Relaxed structures from a DFT study of N2 on Se's site in free-standing monolayer 2H-MoSe2

They can include metastable forms and reference structures, such as a clean host or a free molecule. Learned potentials proposed many of the starting structures, and made any amorphous part.

A slab (Mo36N2Se71, charge +1, net moment 1 μB), relaxed in HSE06:
109
Lattice="19.6876 0 0 -9.8438 17.05 0 0 0 19" pbc="T T F"
Se -0.009 1.9 7.587
Se 3.292 1.899 7.647
Se -8.202 16.091 7.647
Se 6.569 1.896 7.682
Se 9.849 1.895 7.693
Se 13.131 1.895 7.7
Se 16.429 1.909 7.722
Se -1.642 4.709 7.722
Se 1.645 4.734 7.668
Se 4.927 4.738 7.684
Se 8.209 4.737 7.693
Se 11.49 4.737 7.699
Se 14.772 4.733 7.701
Se -3.279 7.572 7.7
Se 0.005 7.576 7.69
Se 3.288 7.571 7.694
Se 6.568 7.576 7.694
Se 9.847 7.576 7.696
Se 13.127 7.573 7.699
Se -4.92 10.414 7.693
Se -1.636 10.414 7.693
Se 1.649 10.415 7.693
Se 4.93 10.415 7.696
Se 8.207 10.415 7.694
Se 11.486 10.414 7.693
Se -6.561 13.254 7.682
Se -3.276 13.256 7.686
Se 0.007 13.257 7.691
Se 3.289 13.256 7.693
Se 6.572 13.258 7.694
Se 9.845 13.255 7.684
Se -4.914 16.098 7.671
Se -1.633 16.101 7.686
Se 1.648 16.101 7.693
Se 4.926 16.099 7.69
Se 8.207 16.1 7.668
Mo 0.014 0.031 9.275
Mo 3.271 0.006 9.302
Mo 6.561 0.001 9.329
Mo 9.847 -0.001 9.341
Mo 1.621 2.813 9.275
Mo 4.916 2.839 9.326
Mo 8.203 2.841 9.34
Mo 11.488 2.841 9.348
Mo 0.01 5.672 9.338
Mo 3.278 5.665 9.337
Mo 6.564 5.68 9.342
Mo 9.847 5.682 9.348
Mo -4.92 8.522 9.348
Mo -1.634 8.518 9.345
Mo 1.647 8.517 9.343
Mo 4.927 8.518 9.346
Mo 8.207 8.523 9.348
Mo 11.487 8.523 9.348
Mo -6.562 11.367 9.34
Mo -3.279 11.364 9.341
Mo 0.006 11.362 9.342
Mo 3.289 11.362 9.345
Mo 6.571 11.366 9.346
Mo 9.848 11.367 9.342
Mo -8.204 14.215 9.326
Mo -4.924 14.209 9.329
Mo -1.638 14.207 9.337
Mo 1.648 14.206 9.342
Mo 4.932 14.207 9.343
Mo 8.217 14.221 9.337
Mo 3.29 17.048 9.345
Mo 6.577 17.047 9.338
Mo -1.576 2.804 9.379
Mo 14.77 2.841 9.356
Mo -3.278 5.68 9.356
Mo 13.131 5.68 9.353
N 0.106 1.834 10.445
Se 3.249 1.891 10.956
Se 6.553 1.891 10.983
Se 9.841 1.892 10.994
Se 13.122 1.888 11
Se 16.395 1.869 10.989
Se 1.632 4.684 10.974
Se 4.921 4.724 10.987
Se 8.203 4.732 10.995
Se 11.485 4.734 11.001
Se 14.767 4.735 11.013
Se -1.624 4.759 10.989
Se -3.277 7.584 11
Se 0.011 7.571 10.994
Se 3.284 7.561 10.991
Se 6.566 7.572 10.997
Se 9.846 7.576 11
Se 13.127 7.578 11.001
Se -4.921 10.423 10.994
Se -1.636 10.418 10.993
Se 1.647 10.414 10.993
Se 4.929 10.415 10.996
Se 8.21 10.419 10.997
Se 11.488 10.422 10.995
Se -6.564 13.271 10.983
Se -3.284 13.265 10.986
Se 0.003 13.26 10.991
Se 3.289 13.258 10.993
Se 6.579 13.268 10.992
Se 9.854 13.268 10.987
Se -8.216 16.133 10.955
Se -4.937 16.111 10.969
Se -1.645 16.103 10.986
Se 1.644 16.1 10.993
Se 4.934 16.097 10.994
Se 8.244 16.136 10.974
N -0.507 2.187 11.413

A slab (Mo36N2Se71, charge +1, net moment 1 μB), relaxed in HSE06:
109
Lattice="19.6876 0 0 -9.8438 17.05 0 0 0 19" pbc="T T F"
Se 3.281 1.913 7.849
Se 6.566 1.894 7.847
Se 9.85 1.894 7.847
Se 4.935 4.734 7.836
Se 8.216 4.731 7.835
Se 11.498 4.73 7.844
Se 1.652 4.773 7.835
Se -0.008 7.582 7.848
Se 3.285 7.596 7.821
Se 6.572 7.574 7.82
Se 9.856 7.568 7.83
Se 13.136 7.566 7.844
Se -4.92 10.411 7.846
Se -1.65 10.418 7.845
Se 1.63 10.423 7.831
Se 4.916 10.42 7.816
Se 8.209 10.409 7.819
Se 11.493 10.408 7.832
Se 6.547 13.244 7.817
Se 9.85 13.248 7.833
Se -6.563 13.256 7.845
Se -3.294 13.267 7.849
Se -0.013 13.265 7.842
Se 3.27 13.263 7.83
Se -8.222 16.094 7.85
Se -1.654 16.108 7.85
Se 1.634 16.107 7.844
Se 4.911 16.104 7.843
Se 8.175 16.071 7.831
Se 0.036 1.873 7.916
Se 13.14 1.898 7.855
Se 16.44 1.901 7.882
Se -1.63 4.702 7.885
Se 14.781 4.726 7.864
Se -3.278 7.559 7.857
Se -4.952 16.119 7.869
Mo 3.239 0.024 9.518
Mo 6.553 0.009 9.504
Mo 9.838 0.001 9.498
Mo 13.121 -0.002 9.499
Mo 4.931 2.845 9.5
Mo 8.208 2.844 9.495
Mo 11.491 2.84 9.499
Mo 14.777 2.837 9.522
Mo 1.695 2.919 9.513
Mo -3.273 5.672 9.524
Mo 0.008 5.69 9.506
Mo 3.301 5.716 9.482
Mo 6.575 5.687 9.48
Mo 9.852 5.68 9.488
Mo 13.132 5.677 9.503
Mo -1.643 8.525 9.501
Mo 1.644 8.53 9.485
Mo 4.93 8.531 9.469
Mo 8.209 8.52 9.473
Mo 11.49 8.517 9.486
Mo 14.768 8.516 9.499
Mo -3.287 11.368 9.497
Mo -0.006 11.368 9.49
Mo 3.279 11.365 9.476
Mo 6.559 11.354 9.467
Mo 9.845 11.352 9.477
Mo 13.123 11.359 9.492
Mo -4.937 14.209 9.503
Mo -1.651 14.212 9.497
Mo 1.634 14.208 9.489
Mo 4.916 14.199 9.481
Mo 8.183 14.172 9.478
Mo 11.483 14.197 9.498
Mo 6.557 17.035 9.502
Mo 9.796 16.965 9.511
Mo -1.622 2.827 9.565
N -0.377 1.423 10.907
N 0.229 2.445 10.9
Se 9.845 1.895 11.148
Se 8.21 4.742 11.139
Se 11.484 4.735 11.148
Se 4.941 4.755 11.136
Se 0.006 7.593 11.149
Se 3.302 7.606 11.132
Se 6.569 7.584 11.125
Se 9.844 7.576 11.133
Se 13.123 7.576 11.148
Se -4.925 10.416 11.147
Se -1.643 10.425 11.147
Se 1.643 10.424 11.134
Se 4.923 10.418 11.123
Se 8.2 10.409 11.123
Se 11.48 10.409 11.137
Se 6.546 13.227 11.128
Se 9.834 13.233 11.133
Se -3.29 13.263 11.15
Se -0.005 13.261 11.142
Se 3.277 13.254 11.132
Se 1.633 16.098 11.146
Se 4.909 16.085 11.145
Se 3.288 1.92 11.163
Se 6.571 1.902 11.153
Se 13.12 1.887 11.157
Se 16.397 1.875 11.181
Se -1.632 4.746 11.184
Se 14.761 4.736 11.169
Se 1.693 4.829 11.158
Se -3.281 7.582 11.159
Se -6.569 13.248 11.151
Se 8.145 16.008 11.154
Se -8.228 16.084 11.16
Se -4.942 16.111 11.151
Se -1.648 16.105 11.15

A slab (Mo36N2Se71, net moment 2 μB), relaxed in HSE06:
109
Lattice="19.6876 0 0 -9.8438 17.05 0 0 0 19" pbc="T T F"
Se 16.368 1.891 7.226
Se 8.181 16.071 7.226
Se 0.005 1.897 7.321
Se 6.55 1.898 7.328
Se 9.835 1.895 7.31
Se 13.11 1.894 7.289
Se 4.915 4.732 7.334
Se 8.197 4.736 7.317
Se 11.478 4.737 7.3
Se 14.763 4.741 7.289
Se -1.635 4.785 7.251
Se -3.282 7.593 7.294
Se 0.008 7.575 7.318
Se 3.279 7.564 7.328
Se 6.559 7.572 7.317
Se 9.842 7.576 7.306
Se 13.125 7.581 7.298
Se -4.918 10.421 7.301
Se -1.638 10.421 7.307
Se 1.64 10.414 7.314
Se 4.918 10.412 7.31
Se 8.201 10.413 7.3
Se 11.487 10.417 7.298
Se 6.555 13.248 7.289
Se -6.549 13.253 7.293
Se -3.278 13.263 7.307
Se -0.002 13.26 7.309
Se 3.275 13.255 7.302
Se 9.847 13.256 7.289
Se -8.158 16.083 7.25
Se -4.92 16.11 7.318
Se -1.645 16.105 7.314
Se 1.633 16.1 7.302
Se 4.914 16.098 7.288
Se 3.245 1.918 7.37
Se 1.643 4.693 7.37
Mo 17.987 2.87 8.837
Mo 9.839 16.983 8.837
Mo 13.123 0.002 8.941
Mo 16.421 0.008 8.913
Mo 14.767 2.834 8.926
Mo -3.277 5.694 8.932
Mo 13.124 5.684 8.943
Mo -4.921 8.527 8.949
Mo -6.561 11.366 8.949
Mo 9.845 11.365 8.943
Mo -8.191 14.206 8.932
Mo 4.923 14.205 8.941
Mo 8.197 14.213 8.925
Mo 3.281 0.005 8.968
Mo 9.843 -0.001 8.959
Mo 4.923 2.848 8.994
Mo 8.203 2.843 8.967
Mo 11.485 2.842 8.951
Mo 0.005 5.68 8.968
Mo 3.287 5.681 8.994
Mo 6.563 5.683 8.975
Mo 9.845 5.684 8.958
Mo -1.644 8.526 8.956
Mo 1.639 8.526 8.971
Mo 4.923 8.524 8.967
Mo 8.204 8.525 8.958
Mo 11.486 8.526 8.95
Mo -3.28 11.367 8.955
Mo 0 11.366 8.96
Mo 3.28 11.366 8.959
Mo 6.563 11.366 8.951
Mo -4.922 14.205 8.956
Mo -1.641 14.208 8.96
Mo 1.641 14.208 8.955
Mo -3.281 17.048 8.971
Mo 1.593 2.814 9.075
Se 3.323 1.87 10.648
Se 6.578 1.889 10.626
Se 9.853 1.894 10.609
Se 13.138 1.895 10.591
Se 16.447 1.896 10.56
Se -1.652 4.699 10.573
Se 4.935 4.743 10.643
Se 8.213 4.738 10.617
Se 11.493 4.736 10.601
Se 14.773 4.729 10.577
Se 1.64 4.784 10.648
Se -3.285 7.571 10.599
Se -0.011 7.581 10.614
Se 3.285 7.594 10.626
Se 6.57 7.585 10.617
Se 9.849 7.581 10.605
Se 13.127 7.575 10.598
Se -4.924 10.418 10.602
Se -1.644 10.419 10.608
Se 1.64 10.426 10.615
Se 4.927 10.427 10.609
Se 8.208 10.426 10.601
Se 11.483 10.422 10.598
Se -6.57 13.26 10.599
Se -3.283 13.258 10.608
Se 0.003 13.262 10.608
Se 3.288 13.268 10.602
Se 6.57 13.272 10.591
Se 9.842 13.271 10.577
Se -8.241 16.111 10.573
Se -4.925 16.092 10.614
Se -1.635 16.099 10.615
Se 1.65 16.105 10.602
Se 4.94 16.113 10.575
Se 8.226 16.137 10.559
N 0.447 2.152 10.758
N 0.072 1.936 11.774

A slab (Mo36N2Se71), relaxed in HSE06:
109
Lattice="19.6876 0 0 -9.8438 17.05 0 0 0 19" pbc="T T F"
Se -0.019 1.905 7.546
Se 3.3 1.886 7.615
Se 1.638 4.746 7.625
Se -8.186 16.091 7.616
Se 8.193 16.1 7.625
Se 6.569 1.893 7.662
Se 9.846 1.895 7.679
Se 13.126 1.895 7.68
Se 16.42 1.911 7.682
Se -1.648 4.715 7.682
Se 4.92 4.739 7.661
Se 8.204 4.737 7.676
Se 11.486 4.737 7.683
Se 14.77 4.734 7.681
Se -3.281 7.577 7.68
Se -0.001 7.582 7.668
Se 3.282 7.575 7.674
Se 6.562 7.579 7.677
Se 9.843 7.578 7.681
Se 13.125 7.576 7.683
Se -4.921 10.417 7.679
Se -1.639 10.418 7.679
Se 1.644 10.419 7.678
Se 4.924 10.418 7.681
Se 8.202 10.419 7.677
Se 11.484 10.418 7.677
Se -6.558 13.256 7.663
Se -3.275 13.256 7.673
Se 0.004 13.259 7.679
Se 3.283 13.259 7.678
Se 6.565 13.262 7.674
Se 9.84 13.261 7.661
Se -4.909 16.096 7.652
Se -1.634 16.1 7.673
Se 1.643 16.102 7.679
Se 4.918 16.102 7.669
Mo -0.006 0.034 9.218
Mo 1.608 2.829 9.218
Mo 3.277 0.002 9.278
Mo 6.561 -0.001 9.313
Mo 9.845 -0.001 9.328
Mo 13.129 0 9.327
Mo 16.419 0.004 9.306
Mo -1.585 2.81 9.331
Mo 4.912 2.838 9.296
Mo 8.199 2.841 9.323
Mo 11.487 2.842 9.331
Mo 14.769 2.836 9.329
Mo -3.275 5.683 9.329
Mo 0.003 5.671 9.306
Mo 3.265 5.664 9.309
Mo 6.557 5.682 9.322
Mo 9.842 5.683 9.33
Mo 13.128 5.682 9.333
Mo -4.921 8.523 9.331
Mo -1.639 8.521 9.327
Mo 1.641 8.519 9.323
Mo 4.92 8.52 9.328
Mo 8.202 8.526 9.33
Mo 11.484 8.526 9.331
Mo -6.564 11.371 9.324
Mo -3.28 11.366 9.328
Mo 0.003 11.364 9.329
Mo 3.284 11.365 9.329
Mo 6.566 11.371 9.328
Mo 9.843 11.372 9.322
Mo -8.205 14.219 9.296
Mo -4.922 14.21 9.313
Mo -1.639 14.207 9.326
Mo 1.644 14.207 9.329
Mo 4.927 14.211 9.323
Mo 8.212 14.232 9.309
N 0.089 1.843 10.448
Se 3.227 1.901 10.916
Se 1.613 4.666 10.941
Se -8.236 16.146 10.916
Se 8.25 16.162 10.941
Se 6.542 1.894 10.962
Se 9.838 1.895 10.977
Se 13.127 1.89 10.981
Se 16.415 1.877 10.959
Se -1.621 4.737 10.958
Se 4.907 4.721 10.959
Se 8.195 4.734 10.975
Se 11.484 4.736 10.981
Se 14.772 4.732 10.983
Se -3.277 7.578 10.981
Se 0.006 7.561 10.968
Se 3.274 7.554 10.968
Se 6.558 7.572 10.977
Se 9.842 7.579 10.98
Se 13.125 7.578 10.981
Se -4.925 10.424 10.977
Se -1.639 10.417 10.978
Se 1.643 10.412 10.977
Se 4.925 10.418 10.978
Se 8.206 10.426 10.977
Se 11.482 10.428 10.975
Se -6.572 13.279 10.962
Se -3.286 13.266 10.972
Se 0.001 13.26 10.978
Se 3.289 13.262 10.977
Se 6.58 13.279 10.969
Se 9.85 13.282 10.959
Se -4.941 16.114 10.951
Se -1.647 16.105 10.972
Se 1.644 16.102 10.978
Se 4.939 16.106 10.968
N -0.462 2.161 11.454

A slab (Mo36N2Se71, charge -1, net moment 3 μB), relaxed in HSE06:
109
Lattice="19.6876 0 0 -9.8438 17.05 0 0 0 19" pbc="T T F"
Se 0 1.894 7.441
Se 3.285 1.897 7.54
Se 16.402 1.896 7.545
Se -1.645 4.74 7.545
Se 1.645 4.738 7.541
Se -8.203 16.096 7.543
Se 8.202 16.098 7.544
Se 6.564 1.894 7.58
Se 9.845 1.895 7.589
Se 13.125 1.896 7.582
Se 4.923 4.736 7.575
Se 8.203 4.737 7.589
Se 11.483 4.735 7.59
Se 14.765 4.738 7.576
Se -3.283 7.577 7.58
Se 0.001 7.584 7.57
Se 3.282 7.578 7.58
Se 6.563 7.577 7.589
Se 9.844 7.578 7.592
Se 13.124 7.578 7.59
Se -4.922 10.419 7.589
Se -1.641 10.421 7.586
Se 1.642 10.42 7.585
Se 4.923 10.419 7.589
Se 8.202 10.418 7.589
Se 11.484 10.417 7.589
Se -6.563 13.26 7.579
Se -3.279 13.259 7.585
Se 0.002 13.261 7.587
Se 3.28 13.26 7.586
Se 6.564 13.259 7.582
Se 9.845 13.259 7.574
Se -4.915 16.099 7.569
Se -1.639 16.103 7.585
Se 1.64 16.102 7.586
Se 4.918 16.1 7.571
Mo 0.001 0.05 9.149
Mo 1.599 2.817 9.146
Mo 3.271 0.008 9.196
Mo 6.558 0.001 9.225
Mo 9.844 0 9.235
Mo 13.131 0.001 9.227
Mo 16.417 0.005 9.199
Mo -1.595 2.817 9.15
Mo 4.906 2.837 9.214
Mo 8.199 2.841 9.234
Mo 11.488 2.841 9.235
Mo 14.781 2.842 9.217
Mo -3.274 5.673 9.217
Mo 0.003 5.671 9.198
Mo 3.27 5.67 9.215
Mo 6.558 5.681 9.232
Mo 9.843 5.683 9.239
Mo 13.129 5.68 9.233
Mo -4.918 8.521 9.235
Mo -1.64 8.52 9.226
Mo 1.639 8.52 9.226
Mo 4.919 8.521 9.234
Mo 8.203 8.525 9.238
Mo 11.484 8.525 9.239
Mo -6.564 11.371 9.234
Mo -3.281 11.367 9.234
Mo 0.001 11.366 9.234
Mo 3.282 11.366 9.235
Mo 6.564 11.37 9.235
Mo 9.843 11.371 9.232
Mo -8.208 14.22 9.215
Mo -4.926 14.211 9.225
Mo -1.64 14.209 9.233
Mo 1.642 14.209 9.234
Mo 4.925 14.213 9.227
Mo 8.211 14.221 9.216
N 0.008 1.897 10.349
Se 3.222 1.898 10.837
Se 16.464 1.897 10.839
Se -1.615 4.687 10.837
Se 1.614 4.682 10.838
Se -8.233 16.149 10.836
Se 8.235 16.151 10.839
Se 6.543 1.894 10.871
Se 9.844 1.895 10.882
Se 13.144 1.896 10.873
Se 4.906 4.726 10.868
Se 8.196 4.734 10.882
Se 11.489 4.733 10.884
Se 14.782 4.729 10.872
Se -3.273 7.561 10.874
Se 0.001 7.555 10.863
Se 3.272 7.56 10.872
Se 6.558 7.573 10.883
Se 9.844 7.578 10.887
Se 13.129 7.575 10.883
Se -4.921 10.42 10.881
Se -1.64 10.413 10.878
Se 1.64 10.412 10.879
Se 4.923 10.419 10.882
Se 8.203 10.425 10.883
Se 11.483 10.424 10.882
Se -6.573 13.277 10.872
Se -3.287 13.265 10.878
Se 0.001 13.261 10.881
Se 3.287 13.265 10.879
Se 6.574 13.276 10.872
Se 9.846 13.279 10.87
Se -4.941 16.115 10.862
Se -1.648 16.106 10.878
Se 1.647 16.105 10.879
Se 4.943 16.114 10.865
N 0.002 1.895 11.559

A slab (Mo36N2Se71, charge -1, net moment 1 μB), relaxed in HSE06:
109
Lattice="19.6876 0 0 -9.8438 17.05 0 0 0 19" pbc="T T F"
Se 16.371 1.889 7.139
Se 8.182 16.074 7.139
Se 0.004 1.896 7.17
Se 9.83 1.891 7.239
Se 13.109 1.891 7.213
Se 11.474 4.732 7.23
Se 14.76 4.736 7.21
Se -1.635 4.772 7.173
Se -3.283 7.586 7.218
Se 0.008 7.566 7.239
Se 9.837 7.573 7.238
Se 13.121 7.577 7.227
Se -4.923 10.418 7.228
Se -1.641 10.416 7.231
Se 1.636 10.408 7.241
Se 4.913 10.408 7.239
Se 8.195 10.412 7.23
Se 11.482 10.415 7.227
Se 3.268 13.249 7.225
Se 6.552 13.248 7.213
Se -6.555 13.254 7.218
Se -3.284 13.261 7.231
Se -0.008 13.256 7.233
Se 9.841 13.255 7.21
Se -8.169 16.088 7.173
Se -4.927 16.114 7.239
Se -1.652 16.103 7.242
Se 1.625 16.096 7.225
Se 4.902 16.09 7.197
Se 3.202 1.938 7.332
Se 6.537 1.897 7.259
Se 1.64 4.645 7.332
Se 4.915 4.731 7.266
Se 8.192 4.731 7.253
Se 3.272 7.553 7.258
Se 6.554 7.569 7.253
Mo 18.025 2.835 8.735
Mo 9.828 17.033 8.735
Mo 16.408 0 8.814
Mo 14.771 2.829 8.843
Mo -3.282 5.681 8.85
Mo 8.196 14.218 8.843
Mo 8.199 2.834 8.899
Mo 11.483 2.836 8.877
Mo 4.934 2.864 8.931
Mo -0.015 5.678 8.887
Mo 3.307 5.681 8.931
Mo 6.56 5.681 8.91
Mo 9.843 5.68 8.889
Mo 13.123 5.678 8.869
Mo -1.643 8.521 8.878
Mo 1.633 8.519 8.898
Mo 4.914 8.524 8.899
Mo 8.201 8.525 8.889
Mo 11.483 8.523 8.879
Mo 14.765 8.522 8.875
Mo -3.285 11.364 8.879
Mo -0.006 11.364 8.885
Mo 3.275 11.364 8.885
Mo 6.558 11.367 8.877
Mo 9.839 11.367 8.87
Mo 13.123 11.366 8.875
Mo -8.205 14.207 8.85
Mo -4.926 14.207 8.878
Mo -1.645 14.204 8.885
Mo 1.635 14.204 8.877
Mo 4.916 14.205 8.86
Mo -6.574 17.039 8.887
Mo -3.29 17.045 8.898
Mo -0.005 17.045 8.885
Mo 3.276 17.045 8.86
Mo 1.471 2.743 9.047
Se 9.853 1.888 10.536
Se 13.147 1.888 10.51
Se 16.478 1.884 10.463
Se -1.652 4.666 10.482
Se 8.212 4.732 10.547
Se 11.494 4.729 10.528
Se 14.777 4.718 10.5
Se -3.283 7.559 10.519
Se -0.017 7.568 10.538
Se 6.564 7.586 10.547
Se 9.847 7.579 10.535
Se 13.127 7.57 10.523
Se -4.927 10.416 10.525
Se -1.648 10.413 10.53
Se 1.634 10.421 10.538
Se 4.921 10.429 10.536
Se 8.202 10.43 10.528
Se 11.479 10.424 10.523
Se -6.579 13.268 10.519
Se -3.289 13.256 10.53
Se -0.002 13.259 10.532
Se 3.284 13.267 10.524
Se 6.569 13.282 10.51
Se 9.834 13.278 10.5
Se -8.269 16.127 10.482
Se -4.938 16.091 10.538
Se -1.642 16.095 10.538
Se 1.648 16.101 10.524
Se 4.942 16.113 10.49
Se 8.231 16.169 10.463
Se 3.3 1.867 10.57
Se 6.571 1.882 10.56
Se 4.933 4.742 10.583
Se 1.627 4.765 10.57
Se 3.276 7.59 10.56
N 0.468 2.164 10.826
N 0.133 1.97 11.861

A slab (Mo36N2Se71, charge +2), relaxed in rev-vdW-DF2:
109
Lattice="19.8217 0 0 -9.9108 17.1661 0 0 0 19" pbc="T T F"
Se -0.032 1.889 7.789
Se 3.34 1.89 7.79
Se 6.629 1.904 7.811
Se 9.919 1.907 7.818
Se 13.214 1.909 7.831
Se 1.655 4.807 7.79
Se 4.975 4.78 7.798
Se 8.278 4.776 7.809
Se 11.575 4.776 7.828
Se 14.874 4.775 7.85
Se -0.012 7.632 7.841
Se 3.312 7.65 7.811
Se 6.624 7.642 7.809
Se 9.925 7.638 7.824
Se 13.22 7.633 7.844
Se -1.665 10.481 7.85
Se 1.644 10.49 7.83
Se 4.96 10.498 7.818
Se 8.272 10.497 7.828
Se 11.568 10.494 7.844
Se -3.318 13.345 7.85
Se -0.011 13.345 7.836
Se 3.3 13.35 7.828
Se 6.609 13.35 7.831
Se -4.959 16.201 7.842
Se -1.657 16.206 7.831
Se 1.648 16.209 7.829
Se 4.948 16.208 7.828
Se 16.52 1.913 7.864
Se -1.655 4.733 7.882
Se -3.307 7.611 7.862
Se -4.962 10.487 7.856
Se -6.624 13.358 7.862
Se 9.92 13.355 7.85
Se -8.292 16.227 7.884
Se 8.266 16.212 7.864
Mo 3.298 0.013 9.508
Mo 6.605 0.007 9.502
Mo 9.907 0.003 9.499
Mo 13.211 -0.001 9.505
Mo 1.72 2.9 9.46
Mo 4.975 2.87 9.476
Mo 8.268 2.869 9.487
Mo 11.561 2.865 9.499
Mo 14.847 2.867 9.522
Mo 0.008 5.711 9.507
Mo 3.321 5.734 9.475
Mo 6.62 5.729 9.478
Mo 9.917 5.728 9.495
Mo 13.216 5.724 9.518
Mo 16.523 5.701 9.546
Mo -1.655 8.572 9.527
Mo 1.657 8.577 9.501
Mo 4.967 8.587 9.486
Mo 8.268 8.586 9.495
Mo 11.565 8.584 9.515
Mo 14.864 8.576 9.529
Mo -3.311 11.44 9.527
Mo -0.004 11.438 9.512
Mo 3.305 11.439 9.499
Mo 6.61 11.44 9.499
Mo 9.913 11.444 9.518
Mo 13.207 11.445 9.53
Mo -4.967 14.308 9.528
Mo -1.66 14.304 9.513
Mo 1.647 14.302 9.503
Mo 4.953 14.303 9.505
Mo 8.255 14.285 9.523
Mo 11.547 14.32 9.546
Mo 6.59 17.156 9.517
Mo 19.768 0.037 9.569
Mo 18.175 2.795 9.568
N 0.371 2.123 10.596
N -0.545 1.594 11.16
Se 3.35 1.927 11.161
Se 6.622 1.923 11.163
Se 9.907 1.913 11.17
Se 13.188 1.903 11.184
Se 16.443 1.892 11.199
Se -1.631 4.736 11.21
Se 1.692 4.799 11.161
Se 4.977 4.781 11.151
Se 8.263 4.775 11.162
Se 11.554 4.769 11.179
Se 14.848 4.767 11.208
Se -3.305 7.623 11.207
Se 0.012 7.623 11.186
Se 3.324 7.634 11.163
Se 6.615 7.629 11.162
Se 9.908 7.628 11.178
Se 13.206 7.627 11.198
Se -4.96 10.487 11.203
Se -1.651 10.487 11.196
Se 1.657 10.485 11.178
Se 4.958 10.484 11.17
Se 8.255 10.482 11.179
Se 11.557 10.484 11.198
Se -0.002 13.35 11.183
Se 3.298 13.344 11.176
Se 6.59 13.331 11.185
Se 9.9 13.336 11.209
Se -6.613 13.353 11.208
Se -3.306 13.354 11.196
Se -8.277 16.247 11.211
Se -4.955 16.226 11.187
Se -1.654 16.219 11.178
Se 1.643 16.211 11.176
Se 4.936 16.201 11.189
Se 8.209 16.155 11.2

A slab (Mo36N2Se71, charge +1, net moment 1 μB), relaxed in rev-vdW-DF2:
109
Lattice="19.8217 0 0 -9.9108 17.1661 0 0 0 19" pbc="T T F"
Se -0.009 1.913 7.569
Se 3.315 1.914 7.64
Se -8.259 16.2 7.64
Se 6.612 1.912 7.68
Se 9.914 1.911 7.693
Se 13.217 1.91 7.7
Se 16.538 1.924 7.72
Se -1.656 4.743 7.72
Se 1.654 4.772 7.661
Se 4.958 4.773 7.682
Se 8.261 4.772 7.693
Se 11.564 4.772 7.699
Se 14.867 4.768 7.7
Se -3.304 7.626 7.7
Se 0.002 7.63 7.689
Se 3.308 7.625 7.693
Se 6.61 7.63 7.694
Se 9.911 7.63 7.697
Se 13.212 7.627 7.699
Se -4.957 10.486 7.693
Se -1.65 10.487 7.694
Se 1.657 10.488 7.694
Se 4.96 10.488 7.697
Se 8.259 10.488 7.694
Se 11.561 10.487 7.693
Se -6.609 13.345 7.68
Se -3.302 13.347 7.686
Se 0.004 13.349 7.691
Se 3.309 13.348 7.694
Se 6.613 13.35 7.693
Se 9.908 13.347 7.683
Se -4.949 16.209 7.668
Se -1.647 16.213 7.686
Se 1.656 16.213 7.694
Se 4.956 16.21 7.689
Se 8.258 16.209 7.661
Mo 0.011 0.033 9.286
Mo 3.288 0.009 9.318
Mo 1.628 2.835 9.286
Mo 4.946 2.861 9.345
Mo -8.263 14.314 9.345
Mo 6.602 0.004 9.351
Mo 9.912 0.002 9.364
Mo 13.222 0 9.368
Mo -1.584 2.822 9.395
Mo 8.256 2.863 9.363
Mo 11.563 2.864 9.371
Mo 14.867 2.865 9.377
Mo 0.009 5.711 9.357
Mo 3.296 5.705 9.358
Mo 6.605 5.721 9.364
Mo 9.91 5.723 9.371
Mo 13.217 5.721 9.376
Mo 16.516 5.72 9.377
Mo -1.648 8.577 9.368
Mo 1.656 8.576 9.365
Mo 4.957 8.577 9.369
Mo 8.26 8.583 9.37
Mo 11.561 8.583 9.371
Mo 14.864 8.581 9.371
Mo -3.305 11.442 9.364
Mo 0.003 11.441 9.365
Mo 3.309 11.441 9.368
Mo 6.613 11.445 9.369
Mo 9.911 11.446 9.364
Mo 13.211 11.446 9.363
Mo -4.961 14.308 9.351
Mo -1.652 14.305 9.36
Mo 1.656 14.304 9.365
Mo 4.964 14.305 9.365
Mo 8.27 14.321 9.358
Mo 6.621 17.164 9.357
N 0.096 1.852 10.454
Se 3.261 1.907 10.994
Se 6.593 1.906 11.026
Se 9.905 1.908 11.039
Se 13.209 1.903 11.045
Se 16.507 1.883 11.031
Se 1.638 4.712 11.015
Se -1.636 4.79 11.031
Se 4.95 4.758 11.031
Se 8.254 4.766 11.04
Se 11.559 4.769 11.046
Se -3.303 7.636 11.045
Se 0.009 7.621 11.037
Se 3.303 7.612 11.036
Se 6.607 7.625 11.043
Se 9.91 7.63 11.045
Se 13.212 7.632 11.046
Se -4.958 10.495 11.039
Se -1.651 10.49 11.038
Se 1.655 10.486 11.038
Se 4.96 10.488 11.042
Se 8.263 10.493 11.043
Se 11.562 10.496 11.04
Se -6.613 13.364 11.027
Se -3.31 13.358 11.03
Se 0 13.352 11.036
Se 3.309 13.351 11.038
Se 6.622 13.361 11.036
Se 9.918 13.362 11.031
Se -8.28 16.249 10.994
Se -4.978 16.226 11.011
Se -1.66 16.215 11.03
Se 1.653 16.212 11.038
Se 4.968 16.209 11.037
Se 8.301 16.253 11.015
Se 14.865 4.769 11.058
N -0.532 2.216 11.431
